Relaxed surfaces of ScTeZrSbRh2 (P-4m2)

Miller indices refer to the conventional cell with roughly a = 4.4 Å, c = 6.2 Å. A slab's termination, or an adsorbate's site, needn't be the most stable one. Unless it was free, the lattice is the bulk crystal's, which may come from another functional.

A (001) slab (4 Rh, 2 Sb, 2 Sc, 2 Te and 2 Zr atoms), relaxed in r2SCAN+rVV10 with the first 6 atoms held:
12
Lattice="4.4315 0 0 0 4.4315 0 0 0 25.9582" pbc="T T F"
Sb 0 0 10.635
Zr 2.216 2.216 10.635
Rh 2.216 0 12.187
Sc 0 0 13.771
Te 2.216 2.216 13.771
Rh 0 2.216 15.355
Te 2.216 2.216 7.354
Sc 0 0 7.618
Rh 0 2.216 9.108
Sb 0 0 16.944
Zr 2.216 2.216 16.911
Rh 2.216 0 18.273

A (112) slab (10 Rh, 5 Sb, 5 Sc, 5 Te and 5 Zr atoms), relaxed in r2SCAN+rVV10:
30
Lattice="6.2671 0 0 0 8.8657 0 0 0 23.8882" pbc="T T F"
Sb 3.018 0.017 7.307
Te 3.048 4.398 7.37
Sc 6.202 4.43 7.643
Zr 6.229 8.852 7.629
Rh 4.742 2.163 7.731
Rh 4.708 6.679 7.662
Sc 3.187 2.216 9.684
Sb 0.047 6.645 9.746
Zr 3.175 6.65 9.673
Rh 1.544 8.851 9.723
Te 0.071 2.221 9.766
Rh 1.553 4.449 9.751
Sc 0.015 0.005 11.944
Te 3.163 0.005 11.944
Zr 0.017 4.438 11.944
Sb 3.159 4.438 11.944
Rh 4.737 6.645 11.928
Rh 4.737 2.232 11.96
Sb 0.047 2.232 14.142
Rh 1.553 4.428 14.137
Te 0.071 6.655 14.122
Rh 1.544 0.026 14.165
Zr 3.175 2.227 14.215
Sc 3.187 6.661 14.204
Rh 4.708 2.197 16.227
Sc 6.202 4.447 16.246
Rh 4.742 6.713 16.157
Zr 6.229 0.025 16.259
Te 3.048 4.478 16.518
Sb 3.018 8.859 16.581

A (001) slab (8 Rh, 4 Sb, 4 Sc, 4 Te and 4 Zr atoms), relaxed in r2SCAN+rVV10 with the first 10 atoms held:
24
Lattice="6.2671 0 0 0 6.2671 0 0 0 27.5418" pbc="T T F"
Sc 0 0 12.187
Te 3.134 0 12.187
Te 0 3.134 12.187
Sc 3.134 3.134 12.187
Rh 1.567 1.567 13.771
Rh 4.7 4.7 13.771
Sb 0 0 15.323
Zr 3.134 0 15.323
Zr 0 3.134 15.323
Sb 3.134 3.134 15.323
Rh 4.7 4.7 7.8
Sb 0.106 0.106 8.963
Sb 3.028 3.028 8.963
Zr 6.233 3.167 9.095
Zr 3.167 6.233 9.095
Rh 4.7 1.567 10.636
Rh 1.567 4.7 10.636
Rh 4.7 1.567 16.84
Rh 1.567 4.7 16.84
Sc 0.074 0.074 18.363
Sc 3.059 3.059 18.363
Te 6.14 3.261 18.566
Te 3.261 6.14 18.566
Rh 1.567 1.567 19.584

A (100) slab (8 Rh, 4 Sb, 4 Sc, 4 Te and 4 Zr atoms), relaxed in r2SCAN+rVV10 with the first 12 atoms held:
24
Lattice="4.4315 0 0 0 6.2709 0 0 0 30.5103" pbc="T T F"
Sc 0 0 11.932
Rh 2.216 1.584 11.932
Sb 0 3.135 11.932
Te 2.216 0 14.147
Zr 2.216 3.135 14.147
Rh 0 4.687 14.147
Sc 0 0 16.363
Rh 2.216 1.584 16.363
Sb 0 3.135 16.363
Te 2.216 0 18.579
Zr 2.216 3.135 18.579
Rh 0 4.687 18.579
Sb 0 3.27 7.324
Sc 0 0.091 7.586
Rh 2.216 1.609 7.703
Zr 2.216 3.13 9.681
Rh 0 4.731 9.728
Te 2.216 6.251 9.742
Rh 2.216 1.617 20.793
Sb 0 3.099 20.76
Sc 0 6.237 20.858
Zr 2.216 3.114 22.914
Rh 0 4.615 22.875
Te 2.216 0.054 23.163

A (110) slab (10 Rh, 5 Sb, 5 Sc, 5 Te and 5 Zr atoms), relaxed in r2SCAN+rVV10:
30
Lattice="6.2709 0 0 0 6.2671 0 0 0 30.6677" pbc="T T F"
Rh 4.645 1.461 7.876
Sb 3.022 3.255 8.912
Te 0.127 6.149 9.008
Zr 3.157 0.029 9.145
Sc 6.182 3.059 9.137
Rh 1.59 1.609 10.669
Rh 4.685 4.691 10.666
Sc -0.001 0.017 12.173
Sb 3.136 0.014 12.215
Te 0 3.147 12.224
Zr 3.136 3.149 12.174
Rh 4.688 1.576 13.767
Rh 1.584 4.718 13.763
Te 0 0.013 15.334
Zr 3.135 0.013 15.334
Sc 0 3.147 15.334
Sb 3.135 3.148 15.334
Rh 1.583 1.576 16.901
Rh 4.687 4.718 16.904
Te 0 3.147 18.444
Sc 0.001 0.017 18.494
Sb 3.135 0.014 18.452
Zr 3.135 3.149 18.494
Rh 4.681 1.609 19.998
Rh 1.586 4.691 20.002
Zr 3.114 0.029 21.523
Sc 0.089 3.059 21.531
Te 6.144 6.149 21.659
Sb 3.249 3.255 21.755
Rh 1.626 1.461 22.792

A (113) slab (24 Rh, 12 Sb, 12 Sc, 12 Te and 12 Zr atoms), relaxed in r2SCAN+rVV10:
72
Lattice="6.2671 0 0 0 22.6006 0 0 0 25.4335" pbc="T T F"
Te 6.14 19.935 7.44
Sc 2.973 19.969 7.773
Rh 4.616 11.088 8.076
Sb 2.897 13.156 8.109
Rh 1.586 22.159 8.133
Sb 6.171 1.792 8.212
Zr 3.118 1.697 8.52
Zr 6.129 12.977 8.517
Rh 1.659 3.785 9.04
Rh 4.693 15.161 8.976
Te 6.257 6.043 9.111
Te 3.077 17.359 9.136
Sc 6.23 17.432 9.27
Sc 3.168 6.023 9.359
Rh 1.692 8.181 9.772
Rh 4.636 19.566 9.758
Sb 0.066 10.318 9.973
Zr 3.185 10.489 10.073
Zr 0.018 21.736 10.097
Sb 3.162 21.746 10.202
Rh 1.524 12.602 10.53
Rh 4.695 1.275 10.576
Sc 3.155 14.753 10.904
Sc 0.095 3.47 10.975
Te 0.038 14.81 10.98
Te 3.245 3.479 11.072
Rh 1.532 16.986 11.401
Rh 4.76 5.642 11.466
Zr 0.114 7.795 11.768
Sb 3.26 7.84 11.832
Zr 3.114 19.102 11.866
Sb 6.257 19.154 11.883
Rh 4.773 10.002 12.222
Rh 1.579 21.281 12.296
Sc 0.021 12.154 12.638
Te 0.039 0.88 12.75
Te 3.173 12.167 12.684
Sc 3.155 0.893 12.795
Rh 4.713 14.366 13.138
Rh 1.639 3.044 13.211
Sb 0.127 5.207 13.601
Sb 3.123 16.493 13.55
Zr 6.248 16.546 13.567
Zr 3.247 5.252 13.665
Rh 1.627 7.404 13.967
Rh 4.665 18.661 14.032
Te 0.112 9.567 14.362
Sc 3.229 9.576 14.458
Te 3.172 20.837 14.453
Sc 0.021 20.894 14.53
Rh 4.658 0.444 14.903
Rh 1.561 11.771 14.858
Sb 0.028 13.901 15.231
Zr 3.152 13.911 15.337
Zr 0.051 2.558 15.361
Sb 3.199 2.729 15.46
Rh 4.825 4.866 15.661
Rh 1.502 16.081 15.675
Sc 0.034 7.023 16.074
Sc 3.096 18.215 16.164
Te 3.124 7.003 16.322
Te 6.211 18.288 16.298
Rh 4.793 9.262 16.393
Rh 1.559 20.486 16.457
Zr 2.995 0.07 16.917
Zr 6.252 11.35 16.914
Sb 3.037 11.254 17.222
Rh 4.719 13.488 17.301
Sb 6.031 22.491 17.325
Rh 1.483 1.959 17.357
Sc 6.106 15.679 17.66
Te 3.007 15.713 17.994

A (111) slab (10 Rh, 5 Sb, 5 Sc, 5 Te and 5 Zr atoms), relaxed in r2SCAN+rVV10 with the first 12 atoms held:
30
Lattice="6.2671 0 0 3.1335 7.0102 0 0 0 28.3217" pbc="T T F"
Zr 3.134 0.003 11.705
Sb 6.267 0.003 11.705
Rh 4.7 4.925 12.412
Te 3.134 2.808 13.106
Sc 6.267 2.808 13.106
Rh 4.7 0.691 13.8
Zr 3.134 5.613 14.508
Sb 6.267 5.613 14.508
Rh 7.834 3.524 15.216
Sc 3.134 1.408 15.909
Te 6.267 1.408 15.909
Rh 4.7 6.301 16.603
Te 3.041 5.602 7.439
Sc 6.111 5.693 7.727
Rh 4.788 3.515 8.391
Sb 3.089 1.437 8.765
Zr 6.276 1.337 8.913
Rh 7.768 6.34 9.661
Sc 3.165 4.208 10.268
Te 6.314 4.185 10.351
Rh 1.553 2.078 10.976
Sb 3.15 4.246 17.301
Zr 6.275 4.185 17.357
Rh 4.648 2.116 17.978
Sc 6.275 0.071 18.723
Te 6.291 6.958 18.732
Rh 7.795 4.803 19.298
Zr 3.019 2.752 19.975
Sb 6.048 2.884 20.323
Rh 1.544 0.904 20.571
